Relaxed structures from a DFT study of the gas-phase protolysis RhH(CO)4 + CH3OH → Rh(CH3O)(CO)4 + H2

They can include metastable forms and fragments. Learned potentials proposed many of the starting structures.

A free molecule (5 C, 3 H, 5 O and 1 Rh atoms, singlet), relaxed in ωB97X-D3(BJ):
14
pbc="F F F"
Rh -0.201 0.463 0.609
C 0.37 -1.332 -1.643
H 0.683 -0.499 -2.309
H -0.031 -2.135 -2.29
H 1.293 -1.723 -1.166
O -0.624 -0.973 -0.729
C 1.188 -0.765 1.333
O 1.949 -1.511 1.719
C 0.03 1.701 -0.931
O 0.128 2.373 -1.839
C 0.14 1.819 1.91
O 0.356 2.627 2.679
C -2.106 0.11 1.199
O -3.176 -0.154 1.458
